Relaxed structures from a DFT study of MoO2F adsorbed on Mo(110) precovered with 16.9 Si per nm²

They can include metastable forms and reference structures, such as a clean host or a free molecule. Learned potentials proposed many of the starting structures, and made any amorphous part.

A slab (FMo65O2Si19), relaxed in rev-vdW-DF2 with the first 32 atoms held:
87
Lattice="10.9074 0 0 -3.6358 10.2836 0 0 0 25" pbc="T T F"
Mo 0 0 6
Mo 2.727 0 6
Mo 5.454 0 6
Mo 8.181 0 6
Mo -0.909 2.571 6
Mo 1.818 2.571 6
Mo 4.545 2.571 6
Mo 7.272 2.571 6
Mo -1.818 5.142 6
Mo 0.909 5.142 6
Mo 3.636 5.142 6
Mo 6.363 5.142 6
Mo -2.727 7.713 6
Mo 0 7.713 6
Mo 2.727 7.713 6
Mo 5.454 7.713 6
Mo 0.909 1.285 8.226
Mo 3.636 1.285 8.226
Mo 6.363 1.285 8.226
Mo 9.089 1.285 8.226
Mo 0 3.856 8.226
Mo 2.727 3.856 8.226
Mo 5.454 3.856 8.226
Mo 8.181 3.856 8.226
Mo -0.909 6.427 8.226
Mo 1.818 6.427 8.226
Mo 4.545 6.427 8.226
Mo 7.272 6.427 8.226
Mo -1.818 8.998 8.226
Mo 0.909 8.998 8.226
Mo 3.636 8.998 8.226
Mo 6.363 8.998 8.226
Mo 7.278 2.571 10.435
Mo -1.813 5.129 10.448
Mo 3.636 5.144 10.441
Mo 6.377 5.128 10.43
Mo 0.006 7.721 10.441
Mo 2.728 7.709 10.442
Mo 5.46 7.705 10.431
Mo 1.821 10.281 10.435
Mo 4.557 10.272 10.444
Mo 2.723 0.016 10.506
Mo 1.805 2.575 10.467
Mo 4.53 2.569 10.451
Mo 9.996 2.565 10.479
Mo 0.885 5.138 10.466
Mo -2.698 7.727 10.455
Mo -3.63 10.273 10.462
Mo 6.415 1.251 12.615
Mo 5.417 3.827 12.64
Mo 7.301 6.446 12.591
Mo 1.882 6.453 12.643
Mo 0.915 1.275 12.718
Mo 3.706 1.278 12.684
Mo 9.108 1.26 12.687
Mo 8.158 3.837 12.749
Mo -0.04 3.85 12.739
Mo 2.692 3.872 12.66
Mo -0.892 6.432 12.673
Mo 4.582 6.414 12.688
Mo 0.908 8.998 12.674
Mo 3.646 8.952 12.653
Mo 6.341 8.962 12.662
Mo -1.828 8.98 12.75
Si 1.411 2.794 14.63
Si 6.284 5.231 14.556
Si 0.629 5.549 14.645
Si 10.772 0.057 14.728
Si 5.404 0.219 14.717
Si 2.454 0.353 14.727
Si 9.004 5.258 14.716
Si 7.925 0.118 14.773
Si 6.19 2.644 14.813
Si 3.845 3.439 14.836
Si 3.246 5.795 14.846
Si 7.258 7.831 14.815
Si -0.436 7.891 14.77
Si 8.533 2.491 14.889
Si 4.731 7.986 14.861
Si 1.995 8.107 14.912
Si 4.007 1.522 16.298
O 9.32 2.827 16.315
O 1.155 2.918 16.282
Si -2.008 8.99 16.317
Mo -0.271 4.202 16.45
Si 7.443 6.062 16.489
F -0.118 5.427 17.853

A slab (FMo65O2Si19), relaxed in rev-vdW-DF2 with the first 32 atoms held:
87
Lattice="10.9074 0 0 -3.6358 10.2836 0 0 0 25" pbc="T T F"
Mo 0 0 6
Mo 2.727 0 6
Mo 5.454 0 6
Mo 8.181 0 6
Mo -0.909 2.571 6
Mo 1.818 2.571 6
Mo 4.545 2.571 6
Mo 7.272 2.571 6
Mo -1.818 5.142 6
Mo 0.909 5.142 6
Mo 3.636 5.142 6
Mo 6.363 5.142 6
Mo -2.727 7.713 6
Mo 0 7.713 6
Mo 2.727 7.713 6
Mo 5.454 7.713 6
Mo 0.909 1.285 8.226
Mo 3.636 1.285 8.226
Mo 6.363 1.285 8.226
Mo 9.089 1.285 8.226
Mo 0 3.856 8.226
Mo 2.727 3.856 8.226
Mo 5.454 3.856 8.226
Mo 8.181 3.856 8.226
Mo -0.909 6.427 8.226
Mo 1.818 6.427 8.226
Mo 4.545 6.427 8.226
Mo 7.272 6.427 8.226
Mo -1.818 8.998 8.226
Mo 0.909 8.998 8.226
Mo 3.636 8.998 8.226
Mo 6.363 8.998 8.226
Mo 5.449 0.011 10.444
Mo -0.906 2.567 10.413
Mo 1.838 2.561 10.429
Mo 7.263 2.562 10.44
Mo 0.921 5.143 10.421
Mo 3.647 5.139 10.436
Mo 9.087 5.146 10.44
Mo 2.728 7.713 10.431
Mo 4.55 10.276 10.422
Mo 4.547 2.566 10.456
Mo 6.384 5.148 10.486
Mo -0.003 7.724 10.475
Mo 5.468 7.705 10.451
Mo 8.182 7.705 10.524
Mo -3.623 10.268 10.454
Mo -0.914 10.269 10.501
Mo 0.887 1.294 12.594
Mo 9.09 1.276 12.646
Mo 8.243 3.811 12.645
Mo 0.042 3.853 12.614
Mo 2.736 3.861 12.631
Mo 4.543 6.448 12.628
Mo 0.932 8.965 12.645
Mo 3.643 8.997 12.639
Mo 6.368 8.984 12.634
Mo 6.377 1.268 12.681
Mo 5.475 3.852 12.684
Mo -0.894 6.382 12.662
Mo 1.836 6.424 12.686
Mo 3.662 1.271 12.765
Mo 7.306 6.384 12.82
Mo -1.795 8.978 12.868
Si 5.163 0.111 14.69
Si 7.816 0.282 14.713
Si 10.483 0.365 14.697
Si 9.713 2.8 14.714
Si 7.02 2.946 14.67
Si 1.296 3.051 14.745
Si 4.018 3.091 14.73
Si 8.868 5.173 14.746
Si -0.169 7.826 14.712
Si 4.873 8.081 14.735
Si 2.096 0.725 14.76
Si 5.489 5.431 14.755
Si 0.386 5.452 14.845
Si 3.023 5.501 14.784
Si 2.321 8.019 14.794
Si 7.38 8.152 14.861
Si -1.708 9.074 16.106
Si 7.21 6.149 16.196
O 4.894 0.557 16.346
Mo 6.813 1.463 16.617
Si 3.768 1.906 16.901
O 8.087 1.458 17.711
F 5.202 2.575 17.703

A slab (FMo65O2Si19), relaxed in rev-vdW-DF2 with the first 32 atoms held:
87
Lattice="10.9074 0 0 -3.6358 10.2836 0 0 0 25" pbc="T T F"
Mo 0 0 6
Mo 2.727 0 6
Mo 5.454 0 6
Mo 8.181 0 6
Mo -0.909 2.571 6
Mo 1.818 2.571 6
Mo 4.545 2.571 6
Mo 7.272 2.571 6
Mo -1.818 5.142 6
Mo 0.909 5.142 6
Mo 3.636 5.142 6
Mo 6.363 5.142 6
Mo -2.727 7.713 6
Mo 0 7.713 6
Mo 2.727 7.713 6
Mo 5.454 7.713 6
Mo 0.909 1.285 8.226
Mo 3.636 1.285 8.226
Mo 6.363 1.285 8.226
Mo 9.089 1.285 8.226
Mo 0 3.856 8.226
Mo 2.727 3.856 8.226
Mo 5.454 3.856 8.226
Mo 8.181 3.856 8.226
Mo -0.909 6.427 8.226
Mo 1.818 6.427 8.226
Mo 4.545 6.427 8.226
Mo 7.272 6.427 8.226
Mo -1.818 8.998 8.226
Mo 0.909 8.998 8.226
Mo 3.636 8.998 8.226
Mo 6.363 8.998 8.226
Mo -0.898 2.561 10.42
Mo 4.538 2.558 10.447
Mo 7.286 2.56 10.399
Mo 0.917 5.15 10.435
Mo 9.084 5.154 10.436
Mo 2.726 7.699 10.439
Mo 1.815 10.279 10.427
Mo 4.567 10.279 10.406
Mo 2.724 0.003 10.514
Mo 1.824 2.569 10.458
Mo 3.638 5.143 10.453
Mo 6.369 5.156 10.464
Mo -2.729 7.717 10.522
Mo 0 7.717 10.467
Mo 5.463 7.701 10.469
Mo -3.625 10.275 10.481
Mo 6.393 1.252 12.593
Mo 2.74 3.836 12.639
Mo 5.53 3.782 12.616
Mo 8.23 3.834 12.6
Mo 0.01 3.871 12.619
Mo -0.888 6.42 12.642
Mo 0.909 9.022 12.635
Mo 3.648 9.006 12.604
Mo 0.896 1.299 12.658
Mo 9.077 1.3 12.665
Mo 4.542 6.397 12.678
Mo 6.355 8.991 12.653
Mo 3.662 1.291 12.763
Mo 1.848 6.409 12.755
Mo 7.291 6.364 12.831
Mo -1.81 8.984 12.871
Si 5.223 0.297 14.697
Si 7.719 0.268 14.748
Si 7.084 2.706 14.65
Si 8.888 5.223 14.701
Si 5.578 5.252 14.723
Si -0.213 7.867 14.69
Si 4.852 8.116 14.7
Si 2.264 8.229 14.679
Si 10.339 0.403 14.806
Si 9.617 2.869 14.754
Si 1.211 3.093 14.783
Si 4.118 3.265 14.755
Si 0.393 5.476 14.796
Si 2.049 0.723 14.861
Si 3.089 5.481 14.854
Si 7.359 8.139 14.851
Si -1.759 9.005 16.149
Si 7.214 6.139 16.164
Si 3.879 1.467 16.289
O 2.927 5.943 16.508
Mo 3.418 7.725 16.919
O 2.244 8.649 17.719
F 5.102 7.772 17.795

A slab (FMo65O2Si19), relaxed in rev-vdW-DF2 with the first 32 atoms held:
87
Lattice="10.9074 0 0 -3.6358 10.2836 0 0 0 25" pbc="T T F"
Mo 0 0 6
Mo 2.727 0 6
Mo 5.454 0 6
Mo 8.181 0 6
Mo -0.909 2.571 6
Mo 1.818 2.571 6
Mo 4.545 2.571 6
Mo 7.272 2.571 6
Mo -1.818 5.142 6
Mo 0.909 5.142 6
Mo 3.636 5.142 6
Mo 6.363 5.142 6
Mo -2.727 7.713 6
Mo 0 7.713 6
Mo 2.727 7.713 6
Mo 5.454 7.713 6
Mo 0.909 1.285 8.226
Mo 3.636 1.285 8.226
Mo 6.363 1.285 8.226
Mo 9.089 1.285 8.226
Mo 0 3.856 8.226
Mo 2.727 3.856 8.226
Mo 5.454 3.856 8.226
Mo 8.181 3.856 8.226
Mo -0.909 6.427 8.226
Mo 1.818 6.427 8.226
Mo 4.545 6.427 8.226
Mo 7.272 6.427 8.226
Mo -1.818 8.998 8.226
Mo 0.909 8.998 8.226
Mo 3.636 8.998 8.226
Mo 6.363 8.998 8.226
Mo -0.895 2.564 10.411
Mo 1.83 2.562 10.45
Mo 7.273 2.551 10.416
Mo 0.911 5.144 10.449
Mo 3.635 5.144 10.448
Mo -1.819 5.155 10.42
Mo 5.458 7.695 10.443
Mo 4.545 10.277 10.423
Mo 5.456 0.011 10.468
Mo 4.559 2.554 10.461
Mo 6.355 5.145 10.455
Mo -2.713 7.715 10.496
Mo 0.009 7.734 10.463
Mo 2.715 7.695 10.46
Mo -3.625 10.268 10.461
Mo -0.909 10.282 10.525
Mo 8.203 3.843 12.525
Mo 0.864 1.321 12.625
Mo 2.755 3.832 12.629
Mo 0.022 3.885 12.643
Mo -0.857 6.447 12.642
Mo 3.64 8.981 12.625
Mo 6.343 8.958 12.634
Mo 6.403 1.315 12.72
Mo 9.086 1.255 12.66
Mo 5.485 3.839 12.656
Mo 1.853 6.422 12.713
Mo 4.544 6.41 12.691
Mo 7.268 6.415 12.725
Mo 0.951 9.034 12.714
Mo 3.661 1.31 12.788
Mo -1.815 8.989 12.834
Si 8.78 5.294 14.467
Si 10.601 0.163 14.63
Si 7.876 0.16 14.711
Si 2.173 0.584 14.715
Si 8.93 2.682 14.683
Si -0.159 7.821 14.734
Si 5.318 0.308 14.844
Si 5.581 5.324 14.769
Si 3.067 5.418 14.774
Si 4.809 8.075 14.811
Si 0.803 2.943 14.85
Si 0.294 5.43 14.911
Si 7.347 8.01 14.878
Si 2.294 8.11 14.851
Si 6.147 2.842 15.021
Si 3.181 2.904 15.04
O -0.701 2.786 15.858
O 7.715 2.919 15.879
Si -1.751 9.023 16.162
Si 7.237 5.992 16.339
Si 4.659 1.887 16.637
Mo 9.166 4.547 16.67
F -0.826 5.439 18.057

A slab (FMo65O2Si19), relaxed in rev-vdW-DF2 with the first 32 atoms held:
87
Lattice="10.9074 0 0 -3.6358 10.2836 0 0 0 25" pbc="T T F"
Mo 0 0 6
Mo 2.727 0 6
Mo 5.454 0 6
Mo 8.181 0 6
Mo -0.909 2.571 6
Mo 1.818 2.571 6
Mo 4.545 2.571 6
Mo 7.272 2.571 6
Mo -1.818 5.142 6
Mo 0.909 5.142 6
Mo 3.636 5.142 6
Mo 6.363 5.142 6
Mo -2.727 7.713 6
Mo 0 7.713 6
Mo 2.727 7.713 6
Mo 5.454 7.713 6
Mo 0.909 1.285 8.226
Mo 3.636 1.285 8.226
Mo 6.363 1.285 8.226
Mo 9.089 1.285 8.226
Mo 0 3.856 8.226
Mo 2.727 3.856 8.226
Mo 5.454 3.856 8.226
Mo 8.181 3.856 8.226
Mo -0.909 6.427 8.226
Mo 1.818 6.427 8.226
Mo 4.545 6.427 8.226
Mo 7.272 6.427 8.226
Mo -1.818 8.998 8.226
Mo 0.909 8.998 8.226
Mo 3.636 8.998 8.226
Mo 6.363 8.998 8.226
Mo 4.549 2.558 10.403
Mo 7.281 2.566 10.429
Mo -1.804 5.142 10.445
Mo 0.009 7.704 10.441
Mo -0.924 10.28 10.442
Mo 1.832 10.268 10.409
Mo 10.895 0 10.465
Mo -0.903 2.589 10.466
Mo 1.807 2.573 10.457
Mo 0.918 5.149 10.47
Mo 3.63 5.125 10.482
Mo 6.37 5.153 10.455
Mo 2.735 7.694 10.467
Mo 5.439 7.706 10.488
Mo 8.163 7.741 10.466
Mo 4.564 10.269 10.463
Mo 6.349 1.224 12.617
Mo 3.652 1.287 12.591
Mo 5.47 3.782 12.608
Mo 7.295 6.426 12.64
Mo -0.923 6.457 12.644
Mo 0.921 9.004 12.579
Mo 0.897 1.285 12.684
Mo 9.064 1.337 12.662
Mo 2.794 3.842 12.692
Mo 0.046 3.855 12.717
Mo 8.216 3.879 12.676
Mo 4.542 6.425 12.726
Mo -1.821 8.995 12.708
Mo 3.594 8.967 12.727
Mo 1.848 6.391 12.806
Mo 6.362 9.042 12.759
Si 6.168 5.124 14.55
Si 7.869 0.173 14.725
Si 2.421 0.503 14.68
Si 7.114 2.518 14.692
Si 8.665 5.511 14.735
Si 5.612 7.59 14.675
Si -0.211 8.111 14.661
Si 10.22 0.595 14.872
Si 4.85 1.254 14.864
Si 1.023 2.608 14.927
Si 9.506 3.164 14.867
Si 4.343 3.575 14.94
Si 0.083 5.75 14.881
Si 1.989 9.248 14.934
Si 2.128 4.731 14.995
Si 3.048 7.223 15.043
Si 7.715 8.702 14.988
O 4.519 7.591 16.009
O 2.901 5.83 16.146
Si 7.305 6.591 16.408
Mo 4.95 5.522 16.548
Si -1.41 9.188 16.502
F 5.398 4.332 17.932

A slab (Mo64Si19), relaxed in rev-vdW-DF2 with the first 32 atoms held:
83
Lattice="10.9074 0 0 -3.6358 10.2836 0 0 0 25" pbc="T T F"
Mo 0 0 6
Mo 2.727 0 6
Mo 5.454 0 6
Mo 8.181 0 6
Mo -0.909 2.571 6
Mo 1.818 2.571 6
Mo 4.545 2.571 6
Mo 7.272 2.571 6
Mo -1.818 5.142 6
Mo 0.909 5.142 6
Mo 3.636 5.142 6
Mo 6.363 5.142 6
Mo -2.727 7.713 6
Mo 0 7.713 6
Mo 2.727 7.713 6
Mo 5.454 7.713 6
Mo 0.909 1.285 8.226
Mo 3.636 1.285 8.226
Mo 6.363 1.285 8.226
Mo 9.089 1.285 8.226
Mo 0 3.856 8.226
Mo 2.727 3.856 8.226
Mo 5.454 3.856 8.226
Mo 8.181 3.856 8.226
Mo -0.909 6.427 8.226
Mo 1.818 6.427 8.226
Mo 4.545 6.427 8.226
Mo 7.272 6.427 8.226
Mo -1.818 8.998 8.226
Mo 0.909 8.998 8.226
Mo 3.636 8.998 8.226
Mo 6.363 8.998 8.226
Mo 5.453 -0.001 10.422
Mo -0.902 2.575 10.421
Mo 1.827 2.568 10.438
Mo 4.553 2.565 10.444
Mo 7.271 2.572 10.421
Mo 0.908 5.142 10.442
Mo 3.642 5.135 10.438
Mo 2.726 7.705 10.422
Mo 4.565 10.27 10.402
Mo 6.372 5.149 10.494
Mo 9.073 5.145 10.472
Mo -2.724 7.711 10.534
Mo -0.007 7.726 10.471
Mo 5.478 7.701 10.46
Mo -3.617 10.265 10.458
Mo -0.911 10.271 10.494
Mo 6.422 1.246 12.592
Mo 0.889 1.294 12.616
Mo 9.105 1.29 12.611
Mo 2.736 3.849 12.639
Mo 4.531 6.444 12.618
Mo 3.638 8.984 12.615
Mo 3.668 1.271 12.696
Mo 0.011 3.845 12.666
Mo 5.479 3.831 12.699
Mo 8.191 3.804 12.665
Mo -0.874 6.405 12.672
Mo 1.834 6.419 12.668
Mo 0.963 9.004 12.667
Mo 6.356 9.004 12.659
Mo 7.304 6.389 12.873
Mo -1.77 8.982 12.87
Si 7.86 0.233 14.682
Si 5.226 0.405 14.741
Si 10.409 0.448 14.749
Si 2.187 0.734 14.734
Si 6.799 2.652 14.749
Si 8.92 5.216 14.717
Si 5.494 5.407 14.736
Si -0.127 7.851 14.721
Si 9.422 2.816 14.812
Si 1.206 2.998 14.781
Si 3.865 3.029 14.791
Si 0.45 5.467 14.845
Si 3.033 5.567 14.785
Si 4.871 8.037 14.751
Si 2.31 8.149 14.807
Si 7.412 8.26 14.873
Si 7.225 6.217 16.103
Si -1.634 9.119 16.107
Si 5.203 2.09 16.561
